Relaxed point defects in MgCdSi2As4 (I-4)

Each is one defect in a periodic cell, named by the atoms that it adds and removes. Nearby atoms may have rearranged, and its site needn't be the most stable one. Unless it was free, the lattice is the bulk crystal's, which may come from another functional.

Na in place of one Cd atom (As48Cd11Mg12NaSi24, charge -1), relaxed in r2SCAN:
96
Lattice="-8.8696 -8.8696 -5.4115 -8.8696 8.8696 5.4115 -5.9131 5.9131 -10.823" pbc="T T T"
Mg -14.774 -2.931 -16.181
As -13.011 -1.528 -14.898
Na -14.778 0.003 -13.533
As -13.268 -4.207 -12.151
As -19.199 1.718 -12.158
As -13.254 1.774 -12.159
Mg -11.856 0.019 -10.861
Mg -11.828 -5.907 -10.818
Si -20.693 2.96 -10.828
Si -14.762 2.98 -10.85
Si -8.867 2.966 -10.816
Mg -17.742 5.91 -10.822
Mg -11.819 5.909 -10.807
As -10.125 -4.448 -9.48
As -13.546 -1.468 -9.516
As -10.128 1.446 -9.51
As -16.017 1.455 -9.532
As -19.41 4.41 -9.483
As -13.556 4.481 -9.488
As -7.636 4.461 -9.476
As -16.045 7.384 -9.488
As -10.126 7.369 -9.484
Cd -11.861 2.939 -8.151
Cd -11.846 -2.948 -8.113
Si -14.787 -0.003 -8.141
Si -8.881 0.005 -8.11
Cd -17.704 2.924 -8.127
Cd -5.912 2.971 -8.111
Si -20.665 5.888 -8.142
Si -14.79 5.933 -8.107
Si -8.901 5.895 -8.08
Cd -17.758 8.876 -8.108
Cd -11.824 8.874 -8.113
As -16.246 -1.243 -6.752
As -13.342 1.25 -6.758
As -10.383 4.623 -6.755
As -10.324 -7.138 -6.698
As -10.327 -1.258 -6.728
As -7.41 1.251 -6.746
As -16.238 4.664 -6.735
As -7.441 7.11 -6.749
As -19.244 7.155 -6.738
As -13.337 7.178 -6.729
As -16.239 10.577 -6.732
Mg -8.853 8.854 -5.457
Si -11.848 -5.873 -5.39
Mg -8.895 -2.975 -5.36
Mg -14.787 -2.946 -5.418
Si -11.844 0.006 -5.418
Si -5.911 0.003 -5.41
Mg -14.784 2.956 -5.408
Mg -8.876 2.959 -5.425
Si -17.744 5.914 -5.407
Si -11.838 5.91 -5.414
Si -5.946 5.9 -5.432
Mg -14.791 8.874 -5.394
As -10.644 -4.381 -4.065
As -7.149 -1.497 -4.082
As -13.131 -1.442 -4.072
As -16.512 1.52 -4.076
As -10.579 1.502 -4.097
As -4.663 1.501 -4.078
As -13.082 4.42 -4.071
As -7.164 4.393 -4.085
As -16.496 7.41 -4.067
As -10.58 7.422 -4.099
As -13.079 10.336 -4.082
Si -11.866 -2.921 -2.736
Si -5.884 -2.919 -2.672
Cd -14.816 0.04 -2.676
Cd -8.873 -0.007 -2.713
Cd -2.923 0.042 -2.691
Si -5.931 2.944 -2.701
Si -17.746 2.974 -2.677
Si -11.815 2.96 -2.711
Cd -14.796 5.908 -2.679
Cd -8.867 5.919 -2.731
Si -11.828 8.872 -2.712
As -10.388 -1.695 -1.344
As -4.408 -1.661 -1.334
As -13.263 1.721 -1.33
As -7.375 1.688 -1.317
As -16.282 4.208 -1.295
As -10.36 4.216 -1.34
As -4.484 4.201 -1.341
As -13.276 7.622 -1.326
As -10.373 10.123 -1.332
Si -14.77 2.934 0.02
Si -8.871 2.959 -0.001
Mg -11.825 5.909 0.006
Si -8.873 8.874 -0.002
As -13.535 4.474 1.338
As -7.624 4.463 1.33
As -10.12 7.376 1.333
Si -8.869 5.919 2.716
As -7.432 7.178 4.101

Co in place of one Si atom (As24Cd6CoMg6Si11, charge -1, atomic moments summing to 1.8 μB), loosely relaxed in r2SCAN:
48
Lattice="-8.8696 2.9565 -5.4115 -2.9565 8.8696 5.4115 2.9565 8.8696 -5.4115" pbc="T T T"
Mg -5.911 11.817 -10.786
Cd -5.84 8.773 -8.146
Si -2.958 11.804 -8.114
Cd -5.944 14.8 -8.054
As -7.403 7.151 -6.723
As -4.392 10.528 -6.74
As -7.437 13.052 -6.729
Si -5.931 5.854 -5.383
Mg -2.904 8.802 -5.448
Mg -8.865 8.881 -5.417
Si -5.894 11.813 -5.439
Mg -2.962 14.772 -5.413
As -4.67 7.405 -4.103
As -7.165 10.338 -4.087
As -1.258 10.32 -4.085
As -4.743 13.39 -4.14
As -7.081 16.151 -4.143
As -7.203 4.411 -4.015
As 1.285 7.383 -4.031
Cd -3 11.889 -2.773
Cd -2.963 5.906 -2.738
Si -5.897 8.881 -2.734
Si -0.006 8.853 -2.708
Co -5.917 14.77 -2.705
Cd -8.846 11.843 -2.646
Cd -2.982 17.741 -2.64
As -7.394 13.602 -1.357
As -4.445 15.969 -1.373
As -1.44 1.702 -1.307
As -4.443 4.199 -1.328
As -7.343 7.639 -1.342
As -1.477 7.614 -1.332
As -10.379 10.125 -1.324
As -4.454 10.155 -1.344
As -1.477 13.54 -1.335
Mg -5.961 11.873 -0.054
Si -2.949 2.954 0.006
Si -8.866 8.86 -0.015
Si -2.967 8.889 -0.008
Mg -0.009 11.825 -0.005
Si -2.956 14.822 0.014
As -1.703 4.466 1.338
As -4.227 7.395 1.328
As -7.605 10.37 1.323
As -1.701 10.363 1.345
As -4.204 13.273 1.308
Si -2.972 5.926 2.699
Si -2.959 11.827 2.707

Co in place of one Si atom (As24Cd6CoMg6Si11, charge +1), relaxed in r2SCAN:
48
Lattice="-8.8696 2.9565 -5.4115 -2.9565 8.8696 5.4115 2.9565 8.8696 -5.4115" pbc="T T T"
Mg -5.905 11.827 -10.807
Cd -5.938 8.87 -8.147
Cd -5.911 14.78 -8.101
As -4.423 10.586 -6.777
As -7.404 7.182 -6.734
As -7.438 13.074 -6.747
Mg -2.972 8.851 -5.485
Si -5.897 5.956 -5.395
Mg -8.876 8.875 -5.387
Si -5.942 11.824 -5.423
Si -0.009 11.832 -5.392
Mg -8.866 14.771 -5.37
Mg -2.966 14.794 -5.349
As -7.149 4.428 -4.097
As -4.627 7.427 -4.072
As 1.217 7.416 -4.114
As -7.153 10.322 -4.058
As -1.277 10.296 -4.121
As -4.747 13.345 -4.034
As -7.076 16.206 -4.037
Si -5.91 2.983 -2.709
Cd -2.97 5.913 -2.673
Si -5.88 8.874 -2.692
Si -0.035 8.857 -2.702
Cd -8.839 11.815 -2.673
Cd -2.943 11.818 -2.73
Co -5.925 14.769 -2.738
Si 0.008 14.779 -2.692
Cd -2.968 17.758 -2.671
As -7.307 13.644 -1.376
As -4.522 15.907 -1.412
As -1.457 1.71 -1.291
As -4.471 4.219 -1.288
As -7.346 7.609 -1.327
As -1.467 7.614 -1.299
As -10.362 10.112 -1.296
As -4.435 10.136 -1.309
As -1.461 13.518 -1.325
Si -8.832 8.87 0.005
Si -2.947 8.879 0.035
Mg -5.905 11.841 -0.021
Si -2.977 14.743 0.015
As -7.599 10.387 1.345
As -1.703 4.449 1.351
As -4.21 7.381 1.373
As -1.692 10.373 1.385
As -4.231 13.273 1.358
Si -2.965 11.823 2.731

Co in place of one Si atom (As24Cd6CoMg6Si11, charge +3), relaxed in r2SCAN:
48
Lattice="-8.8696 2.9565 -5.4115 -2.9565 8.8696 5.4115 2.9565 8.8696 -5.4115" pbc="T T T"
Mg -5.908 11.823 -10.813
Cd -5.973 8.902 -8.163
As -7.402 7.191 -6.771
As -4.42 10.586 -6.817
As -7.438 13.098 -6.748
Mg -2.954 8.867 -5.541
Si -5.94 11.801 -5.453
Si -5.908 5.97 -5.423
Mg -8.878 8.849 -5.393
Si -0.028 11.842 -5.392
Mg -8.88 14.763 -5.333
Mg -2.976 14.774 -5.348
As -7.125 4.415 -4.137
As -4.602 7.438 -4.133
As 1.198 7.447 -4.12
As -7.146 10.31 -4.075
As -1.295 10.294 -4.125
As -4.771 13.3 -4.004
As -7.05 16.236 -4.014
Cd -8.862 5.865 -2.751
Co -5.925 14.764 -2.765
Si -5.906 2.989 -2.728
Cd -2.995 5.909 -2.69
Si -5.855 8.848 -2.707
Si -0.056 8.867 -2.682
Cd -8.859 11.77 -2.702
Cd -2.913 11.807 -2.704
Si 0.015 14.762 -2.653
As -4.496 15.885 -1.476
As -7.36 7.589 -1.377
As -7.332 13.662 -1.431
As -1.446 1.737 -1.271
As -4.486 4.223 -1.299
As -1.483 7.594 -1.299
As -10.356 10.109 -1.285
As -4.428 10.113 -1.318
As -1.462 13.511 -1.307
Mg -5.91 11.84 -0.06
Si -8.806 8.871 -0.015
Si -2.977 14.754 0.015
Si -2.948 8.857 0.053
As -7.582 10.375 1.345
As -4.237 13.283 1.329
As -1.722 4.45 1.357
As -4.206 7.345 1.381
As -1.711 10.363 1.394
Cd -5.868 8.923 2.724
Si -2.976 11.831 2.726

Co in place of one Si atom (As24Cd6CoMg6Si11, charge -3, atomic moments summing to 1.8 μB), loosely relaxed in r2SCAN:
48
Lattice="-8.8696 2.9565 -5.4115 -2.9565 8.8696 5.4115 2.9565 8.8696 -5.4115" pbc="T T T"
Mg -5.918 11.812 -10.755
Cd -5.827 8.931 -8.123
Si -2.972 11.734 -8.146
Cd -6.001 14.692 -8.067
As -7.406 7.196 -6.767
As -4.492 10.694 -6.753
As -7.392 12.975 -6.684
Mg -3.08 8.97 -5.509
Mg -8.813 14.733 -5.488
Si -5.916 5.918 -5.436
Mg -8.871 8.873 -5.363
Si -0.046 11.838 -5.417
Si -5.89 17.69 -5.419
Co -5.896 11.855 -5.296
Mg -2.937 14.739 -5.337
As -7.14 4.418 -4.085
As -4.669 7.422 -4.1
As -7.136 10.258 -4.131
As -1.331 10.338 -4.127
As -4.651 13.37 -4.07
As -7.153 16.215 -4.091
As 1.207 7.429 -4.035
Cd -8.793 11.748 -2.757
Cd -2.97 5.935 -2.714
Si -6.004 8.823 -2.722
Si -0.023 8.971 -2.691
Cd -2.997 11.877 -2.726
Si -5.828 14.807 -2.716
Si -0.002 14.778 -2.686
Cd -2.974 17.744 -2.694
As -4.467 4.198 -1.372
As -4.457 10.064 -1.36
As -7.363 13.569 -1.371
As -1.455 1.708 -1.304
As -7.375 7.521 -1.301
As -1.455 7.62 -1.331
As -10.359 10.116 -1.299
As -1.457 13.538 -1.288
As -4.48 16.092 -1.254
Mg -5.893 11.832 -0.102
Si -2.95 8.869 -0.003
Si -2.96 14.816 0.015
As -1.726 4.452 1.331
As -7.564 10.364 1.25
As -1.679 10.367 1.336
As -4.22 13.272 1.311
As -4.2 7.378 1.352
Si -2.951 11.823 2.698

Co in place of one Si atom (As24Cd6CoMg6Si11, charge -2, atomic moments summing to 2.5 μB), loosely relaxed in r2SCAN:
48
Lattice="-8.8696 2.9565 -5.4115 -2.9565 8.8696 5.4115 2.9565 8.8696 -5.4115" pbc="T T T"
Mg -5.916 11.822 -10.796
Cd -5.858 8.787 -8.184
Si -2.956 11.797 -8.117
Cd -5.946 14.797 -8.031
As -4.387 10.499 -6.764
As -7.411 7.152 -6.725
As -7.413 13.033 -6.691
Si -5.935 5.844 -5.397
Mg -2.899 8.804 -5.438
Si -5.836 11.787 -5.417
Mg -3.011 14.737 -5.381
Mg -8.838 14.832 -5.409
Si -5.975 17.763 -5.423
As -4.685 7.406 -4.1
As -7.159 10.322 -4.094
As -1.235 10.313 -4.081
As -4.704 13.3 -4.08
As -7.109 16.224 -4.124
As -7.211 4.411 -4.009
As 1.283 7.389 -4.037
Cd -2.966 5.906 -2.751
Cd -2.967 11.855 -2.783
Si -5.918 8.865 -2.715
Si 0.017 8.858 -2.702
Cd -8.824 11.879 -2.681
Co -5.918 14.775 -2.723
Cd -3.005 17.725 -2.635
As -10.379 10.171 -1.376
As -1.445 1.706 -1.325
As -4.447 4.204 -1.326
As -7.373 7.649 -1.303
As -1.476 7.618 -1.339
As -4.452 10.141 -1.343
As -1.464 13.539 -1.337
As -7.384 13.587 -1.333
As -4.454 15.974 -1.344
Mg -5.961 11.87 -0.051
Si -2.946 2.957 0.003
Mg 0.002 5.919 -0.009
Si -2.972 8.885 -0.007
Si -2.951 14.83 -0.006
As -1.701 4.467 1.343
As -4.24 7.385 1.316
As -7.61 10.373 1.313
As -1.695 10.383 1.313
As -4.197 13.278 1.303
Si -2.981 5.935 2.695
Si -2.954 11.831 2.694

Co in place of one Si atom (As24Cd6CoMg6Si11, atomic moments summing to 1 μB), loosely relaxed in r2SCAN:
48
Lattice="-8.8696 2.9565 -5.4115 -2.9565 8.8696 5.4115 2.9565 8.8696 -5.4115" pbc="T T T"
Mg -5.912 11.831 -10.808
Cd -5.877 8.845 -8.136
Cd -5.918 14.785 -8.089
As -7.407 7.174 -6.759
As -4.399 10.583 -6.75
As -7.429 13.064 -6.738
Mg -2.931 8.825 -5.497
Si -5.92 5.901 -5.435
Si -5.936 11.812 -5.407
Si -0.005 11.834 -5.401
Mg -8.853 14.771 -5.372
Si -5.883 17.726 -5.387
Mg -2.987 14.784 -5.35
As -7.174 4.424 -4.077
As -4.643 7.402 -4.121
As 1.267 7.407 -4.071
As -7.179 10.3 -4.08
As -1.268 10.3 -4.114
As -4.766 13.358 -4.046
As -7.069 16.165 -4.046
Cd -2.969 11.833 -2.751
Si -5.909 2.977 -2.712
Cd -2.971 5.908 -2.714
Si -5.897 8.852 -2.732
Si -0.016 8.858 -2.706
Cd -8.898 11.772 -2.669
Co -5.906 14.768 -2.665
Si -0.005 14.773 -2.696
As -7.405 13.571 -1.443
As -4.424 15.973 -1.439
As -1.438 1.735 -1.306
As -4.467 4.226 -1.298
As -7.349 7.614 -1.326
As -1.473 7.611 -1.325
As -10.387 10.087 -1.282
As -4.453 10.119 -1.345
As -1.459 13.506 -1.328
Mg -5.921 11.869 -0.086
Mg -0.011 5.906 -0.008
Si -2.964 8.872 0.002
Si -2.941 14.797 -0.008
As -1.704 4.452 1.345
As -7.59 10.408 1.32
As -4.222 13.293 1.298
As -4.218 7.384 1.361
As -1.707 10.358 1.354
Cd -5.902 8.929 2.747
Si -2.967 11.841 2.688

Co in place of one Si atom (As24Cd6CoMg6Si11, charge +2, atomic moments summing to 0.7 μB), relaxed in r2SCAN:
48
Lattice="-8.8696 2.9565 -5.4115 -2.9565 8.8696 5.4115 2.9565 8.8696 -5.4115" pbc="T T T"
Mg -5.906 11.829 -10.808
Cd -5.957 8.884 -8.143
Cd -5.912 14.762 -8.126
As -4.422 10.584 -6.787
As -7.405 7.186 -6.746
As -7.437 13.09 -6.74
Mg -2.964 8.863 -5.497
Si -5.906 5.968 -5.395
Mg -8.877 8.868 -5.384
Si -5.946 11.811 -5.432
Si -0.015 11.839 -5.387
Mg -8.875 14.772 -5.356
Mg -2.965 14.784 -5.34
As -7.14 4.422 -4.11
As -4.613 7.432 -4.089
As 1.215 7.432 -4.112
As -7.146 10.316 -4.054
As -1.276 10.295 -4.118
As -4.768 13.325 -4.009
As -7.065 16.221 -4.025
Si -5.911 2.989 -2.708
Cd -2.978 5.913 -2.67
Si -5.87 8.86 -2.689
Si -0.038 8.862 -2.688
Cd -8.853 11.79 -2.687
Cd -2.919 11.807 -2.713
Co -5.926 14.771 -2.741
Si 0.013 14.776 -2.682
As -7.321 13.659 -1.396
As -4.507 15.898 -1.43
As -1.457 1.722 -1.279
As -4.474 4.222 -1.288
As -7.352 7.594 -1.34
As -1.469 7.609 -1.294
As -10.364 10.11 -1.287
As -4.434 10.13 -1.31
As -1.461 13.523 -1.323
Si -8.819 8.872 -0.004
Si -2.944 8.874 0.044
Mg -5.911 11.835 -0.029
Si -2.97 14.746 0.024
As -4.237 13.28 1.347
As -1.706 4.45 1.356
As -4.208 7.372 1.375
As -7.601 10.383 1.353
As -1.698 10.375 1.392
Cd -5.899 8.91 2.727
Si -2.973 11.826 2.735
